Relaxed crystal structures

Ca2FeZrO6 (P21/c), relaxed in r2SCAN+U:
{"group": "P2_1/n", "cell": {"a": 5.382, "b": 5.499, "c": 8.033, "beta": 88.47}, "sites": [["Ca", "4e", 0.9861, 0.0485, 0.2462], ["Fe", "2c", 0, 0.5, 0], ["Zr", "2b", 0.5, 0, 0], ["O", "4e", 0.0923, 0.4723, 0.2512], ["O", "4e", 0.7211, 0.3043, 0.0508], ["O", "4e", 0.8084, 0.7803, 0.047]]}

La2AgFeO6 (P21/c), relaxed in r2SCAN+U:
{"group": "P2_1/n", "cell": {"a": 5.609, "b": 5.794, "c": 7.988, "beta": 89.95}, "sites": [["La", "4e", 0.9874, 0.0539, 0.2502], ["Fe", "2c", 0, 0.5, 0], ["Ag", "2b", 0.5, 0, 0], ["O", "4e", 0.0935, 0.4704, 0.2365], ["O", "4e", 0.7169, 0.3098, 0.047], ["O", "4e", 0.8113, 0.7827, 0.0523]]}

Na2FeTeO6 (P1), relaxed in r2SCAN+U:
{"group": "P1", "cell": {"a": 6.149, "b": 6.012, "c": 6.016, "alpha": 50.65, "beta": 49.89, "gamma": 51.33}, "sites": [["Na", "1a", 0.358, 0.358, 0.358], ["Na", "1a", 0.6361, 0.639, 0.6397], ["Fe", "1a", 0.1584, 0.1676, 0.1574], ["Te", "1a", 0.8322, 0.839, 0.8431], ["O", "1a", 0.5778, 0.9642, 0.1821], ["O", "1a", 0.1827, 0.565, 0.9508], ["O", "1a", 0.963, 0.1891, 0.5547], ["O", "1a", 0.4473, 0.0496, 0.8054], ["O", "1a", 0.8025, 0.4546, 0.0266], ["O", "1a", 0.0459, 0.8222, 0.4283]]}

Sr2FeAuO6 (C2/m), relaxed in r2SCAN+U:
{"group": "C2/m", "cell": {"a": 9.668, "b": 5.559, "c": 5.653, "beta": 125.79}, "sites": [["Sr", "4i", 0.2501, 0, 0.7536], ["Fe", "2a", 0, 0, 0], ["Au", "2d", 0, 0.5, 0.5], ["O", "4i", 0.2474, 0, 0.3093], ["O", "8j", 0.0341, 0.2484, 0.7862]]}
